Relaxed structures: amorphous Ho0.7Si0.3O1.41N0.16 on GaN

The learned potential PET-MAD made the insulator by melting and quenching. DFT then relaxed each cell, the stacks only partly.

A periodic stack with two interfaces, and hydrogen caps where the channel is cut (Ga120H18Ho30N128O68Si13), relaxed in r2SCAN:
377
Lattice="9.5674 5.5237 0 -9.5674 5.5237 0 0 0 46.0621" pbc="T T T"
Ga 0.016 0.011 0.031
Ga -4.756 2.785 0.004
Ga 6.365 5.553 0.129
Ga 1.602 8.293 0.053
Ga 1.623 2.766 0.185
N -3.137 7.364 0.543
N -4.774 4.632 0.55
N -1.559 4.598 0.567
N 4.771 4.597 0.645
N 7.978 4.622 0.621
N 1.631 4.654 0.582
N -6.322 7.337 0.634
N -0.009 7.409 0.62
N 3.207 7.382 0.624
N 0.031 1.822 0.731
N -3.158 1.888 0.652
N -7.95 4.617 0.653
Ga -4.777 4.616 2.546
Ga -1.594 4.603 2.531
Ga -3.175 7.359 2.522
Ga -0.009 1.838 2.634
Ga -3.179 1.858 2.597
Ga -7.966 4.611 2.601
Ga 1.598 4.625 2.573
Ga 4.772 4.596 2.591
Ga -6.359 7.352 2.593
Ga -0.011 7.371 2.574
Ga 3.193 7.364 2.583
Ga -1.59 10.12 2.588
N 0 0 3.237
N -4.784 2.762 3.237
N -1.595 2.762 3.237
N 1.595 2.762 3.237
N 4.784 2.762 3.237
N -6.378 5.524 3.237
N -3.189 5.524 3.237
N 0 5.524 3.237
N 3.189 5.524 3.237
N 6.378 5.524 3.237
N -1.595 8.286 3.237
N 1.595 8.286 3.237
Ga 0 0 5.194
Ga -4.784 2.762 5.194
Ga -1.595 2.762 5.194
Ga 1.595 2.762 5.194
Ga 4.784 2.762 5.194
Ga -6.378 5.524 5.194
Ga -3.189 5.524 5.194
Ga 0 5.524 5.194
Ga 3.189 5.524 5.194
Ga 6.378 5.524 5.194
Ga -1.595 8.286 5.194
Ga 1.595 8.286 5.194
N -3.189 1.841 5.834
N 0 1.841 5.834
N 3.189 1.841 5.834
N -7.973 4.603 5.834
N -4.784 4.603 5.834
N -1.595 4.603 5.834
N 1.595 4.603 5.834
N 4.784 4.603 5.834
N 7.973 4.603 5.834
N -3.189 7.365 5.834
N 0 7.365 5.834
N 3.189 7.365 5.834
Ga -3.189 1.841 7.792
Ga 0 1.841 7.792
Ga 3.189 1.841 7.792
Ga -7.973 4.603 7.792
Ga -4.784 4.603 7.792
Ga -1.595 4.603 7.792
Ga 1.595 4.603 7.792
Ga 4.784 4.603 7.792
Ga 7.973 4.603 7.792
Ga -3.189 7.365 7.792
Ga 0 7.365 7.792
Ga 3.189 7.365 7.792
N 0 0 8.432
N -4.784 2.762 8.432
N -1.595 2.762 8.432
N 1.595 2.762 8.432
N 4.784 2.762 8.432
N -6.378 5.524 8.432
N -3.189 5.524 8.432
N 0 5.524 8.432
N 3.189 5.524 8.432
N 6.378 5.524 8.432
N -1.595 8.286 8.432
N 1.595 8.286 8.432
Ga 0 0 10.389
Ga -4.784 2.762 10.389
Ga -1.595 2.762 10.389
Ga 1.595 2.762 10.389
Ga 4.784 2.762 10.389
Ga -6.378 5.524 10.389
Ga -3.189 5.524 10.389
Ga 0 5.524 10.389
Ga 3.189 5.524 10.389
Ga 6.378 5.524 10.389
Ga -1.595 8.286 10.389
Ga 1.595 8.286 10.389
N -3.189 1.841 11.029
N 0 1.841 11.029
N 3.189 1.841 11.029
N -7.973 4.603 11.029
N -4.784 4.603 11.029
N -1.595 4.603 11.029
N 1.595 4.603 11.029
N 4.784 4.603 11.029
N 7.973 4.603 11.029
N -3.189 7.365 11.029
N 0 7.365 11.029
N 3.189 7.365 11.029
H -3.189 1.841 12.049
H 0 1.841 12.049
H 3.189 1.841 12.049
H -7.973 4.603 12.049
H -1.595 4.603 12.049
H 4.784 4.603 12.049
H -3.189 7.365 12.049
H 0 7.365 12.049
H 3.189 7.365 12.049
H -3.189 1.841 16.009
H 0 1.841 16.009
H 3.189 1.841 16.009
H -7.973 4.603 16.009
H -1.595 4.603 16.009
H 4.784 4.603 16.009
H -3.189 7.365 16.009
H 0 7.365 16.009
H 3.189 7.365 16.009
N -3.189 1.841 17.029
N 0 1.841 17.029
N 3.189 1.841 17.029
N -7.973 4.603 17.029
N -4.784 4.603 17.029
N -1.595 4.603 17.029
N 1.595 4.603 17.029
N 4.784 4.603 17.029
N 7.973 4.603 17.029
N -3.189 7.365 17.029
N 0 7.365 17.029
N 3.189 7.365 17.029
Ga 0 0 17.669
Ga -4.784 2.762 17.669
Ga -1.595 2.762 17.669
Ga 1.595 2.762 17.669
Ga 4.784 2.762 17.669
Ga -6.378 5.524 17.669
Ga -3.189 5.524 17.669
Ga 0 5.524 17.669
Ga 3.189 5.524 17.669
Ga 6.378 5.524 17.669
Ga -1.595 8.286 17.669
Ga 1.595 8.286 17.669
N 0 0 19.626
N -4.784 2.762 19.626
N -1.595 2.762 19.626
N 1.595 2.762 19.626
N 4.784 2.762 19.626
N -6.378 5.524 19.626
N -3.189 5.524 19.626
N 0 5.524 19.626
N 3.189 5.524 19.626
N 6.378 5.524 19.626
N -1.595 8.286 19.626
N 1.595 8.286 19.626
Ga -3.189 1.841 20.266
Ga 0 1.841 20.266
Ga 3.189 1.841 20.266
Ga -7.973 4.603 20.266
Ga -4.784 4.603 20.266
Ga -1.595 4.603 20.266
Ga 1.595 4.603 20.266
Ga 4.784 4.603 20.266
Ga 7.973 4.603 20.266
Ga -3.189 7.365 20.266
Ga 0 7.365 20.266
Ga 3.189 7.365 20.266
N -3.189 1.841 22.223
N 0 1.841 22.223
N 3.189 1.841 22.223
N -7.973 4.603 22.223
N -4.784 4.603 22.223
N -1.595 4.603 22.223
N 1.595 4.603 22.223
N 4.784 4.603 22.223
N 7.973 4.603 22.223
N -3.189 7.365 22.223
N 0 7.365 22.223
N 3.189 7.365 22.223
Ga 0 0 22.863
Ga -4.784 2.762 22.863
Ga -1.595 2.762 22.863
Ga 1.595 2.762 22.863
Ga 4.784 2.762 22.863
Ga -6.378 5.524 22.863
Ga -3.189 5.524 22.863
Ga 0 5.524 22.863
Ga 3.189 5.524 22.863
Ga 6.378 5.524 22.863
Ga -1.595 8.286 22.863
Ga 1.595 8.286 22.863
N 0 0 24.82
N -4.784 2.762 24.82
N -1.595 2.762 24.82
N 1.595 2.762 24.82
N 4.784 2.762 24.82
N -6.378 5.524 24.82
N -3.189 5.524 24.82
N 0 5.524 24.82
N 3.189 5.524 24.82
N 6.378 5.524 24.82
N -1.595 8.286 24.82
N 1.595 8.286 24.82
Ga 1.589 4.591 25.447
Ga 4.79 4.603 25.411
Ga 3.172 1.831 25.482
Ga -3.185 1.851 25.513
Ga -0.002 1.851 25.512
Ga -4.791 4.6 25.494
Ga -1.612 4.592 25.468
Ga -3.175 7.363 25.468
Ga -0.009 7.366 25.454
Ga 3.183 7.382 25.477
Ga -1.588 10.121 25.497
Ga 1.581 10.129 25.503
N 4.782 4.596 27.345
N -1.679 4.583 27.41
N 1.581 4.593 27.381
N -0.062 7.34 27.388
N -3.186 7.366 27.431
N -0.009 1.885 27.461
N -4.828 4.575 27.451
N -6.41 7.327 27.452
N 3.138 7.388 27.463
N 6.368 7.366 27.527
N -1.611 10.104 27.466
N 1.523 10.104 27.475
Ga 3.172 5.517 27.896
Ga -4.803 8.265 27.911
Ga -0.055 5.486 27.956
Ga 6.371 5.495 28.015
Ga -6.443 5.468 28.129
Ga -3.249 5.523 28.076
Ga 1.477 8.253 28.067
Ga -0.047 0.04 28.19
Ga -1.575 2.795 28.186
Ga 1.594 2.782 28.176
Ga -1.602 8.269 28.157
Ga 4.742 8.281 28.177
O -0.146 5.304 29.746
O 3.394 5.272 29.75
O 4.796 2.943 29.814
O -0.223 0.313 29.945
O 6.02 5.362 29.934
O -3.388 5.685 29.93
O 1.679 2.954 29.998
O -6.414 5.303 29.969
O 1.209 8.035 29.965
O 4.659 8.145 30.042
O -1.437 8.2 30.008
O -1.634 2.946 30.095
Si 4.696 4.487 30.323
Ho 1.548 5.181 31.042
Ho -5.059 6.547 31.033
Si -0.162 8.025 30.989
Ho 6.431 7.284 31.12
Ho -1.77 5.069 31.182
Ho 2.941 8.758 31.223
Ho 0.31 1.834 31.282
O 4.451 4.385 31.922
O -0.315 6.625 31.891
O 2.365 6.887 32.246
O 0.183 9.086 32.173
O -3.171 3.619 32.526
O 0.705 3.825 32.505
O -1.531 1.32 32.616
N -5.741 4.78 32.698
O -3.5 6.188 32.778
O -8.302 6.072 33.045
O 5.371 6.548 33.116
Si -4.122 4.739 33.289
Si 5.116 4.978 33.312
O -6.051 7.398 33.257
Si -6.755 5.899 33.545
O 6.505 4.139 33.59
Ho -0.805 10.571 33.565
Ho 1.048 7.071 33.936
Ho 1.933 3.453 34.252
Ho -2.89 2.137 34.436
Ho -4.109 7.843 34.432
O 4.089 4.494 34.482
O -3.903 4.438 34.882
O -6.566 5.572 35.109
O 2.687 7.658 35.077
O -0.253 8.871 35.05
O 1.351 5.257 35.274
O -2.114 6.989 35.319
O 7.927 6.235 35.529
O 1.193 2.252 35.845
Si -1.318 8.176 36.035
Ho -5.966 3.691 36.182
O 5.263 7.533 36.179
Ho 3.387 5.955 36.284
N -4.703 7.74 36.536
Ho -3.161 5.784 37.033
Ho -6.801 6.698 37.023
Ho -0.266 10.653 37.182
O -7.764 4.612 37.271
Ho 0.478 3.652 37.389
O 2.834 3.754 37.365
N -1.533 8.761 37.508
Ho -2.69 1.904 37.67
Si 4.47 3.462 37.653
O -1.881 3.993 37.69
O 5.032 5.016 37.73
O -5.062 5.111 37.703
O 2.55 7.391 37.97
O -0.523 1.625 38.093
O 0.311 5.755 38.324
Si 1.522 6.622 38.956
O -2.768 6.396 39.089
O 4.682 2.954 39.204
O -7.197 6.345 39.311
O -0.123 10.228 39.412
Ho 2.06 9.57 39.494
O 6.12 6.925 39.588
O 0.812 3.435 39.67
Ho -1.481 8.41 39.745
O 2.485 5.575 39.834
Ho -5.003 6.207 39.755
Ho -1.381 4.984 39.902
O 0.855 7.663 40.034
Ho 0.307 1.238 40.134
Ho 4.921 4.985 40.215
O -5.71 4.291 40.64
Si 1.715 4.358 40.69
Si -2.987 1.956 41.099
O -2.856 9.393 41.234
N -2.678 3.644 41.286
O -1.572 1.118 41.359
O 3.036 3.784 41.417
O -1.412 6.81 41.509
O 0.539 5.054 41.579
O -4.826 6.543 41.89
N 5.351 6.601 41.99
O 1.12 9.59 42.021
O 0.964 1.787 42.202
Ho 0.5 7.219 42.541
Ho -4.691 4.32 42.559
Ho 3.16 2.171 42.853
Ho 7.62 5.103 42.871
Ho -3.084 7.388 42.941
Ho -1.294 4.407 43.097
Si 4.891 6.565 43.608
Si 1.438 10.034 43.551
Si 0.313 1.737 43.71
N -3.104 5.379 43.943
O -6.655 5.248 43.953
O -1.584 8.619 44.033
N -1.114 2.507 44.143
N -9.382 5.568 44.141
O 3.525 5.834 44.122
O 0.038 5.849 44.16
O 4.84 8.131 44.179
O -4.793 8.226 44.169
O 6.152 5.729 44.343
O 1.449 8.541 44.264
O 1.63 2.455 44.439
Ga -3.146 5.506 45.826
Ga -1.566 8.335 45.912
Ga -1.515 2.726 45.986
Ga -6.386 5.513 45.996
Ga 0.016 5.581 45.988
Ga 3.233 5.556 45.963
Ga -4.747 8.29 46.007
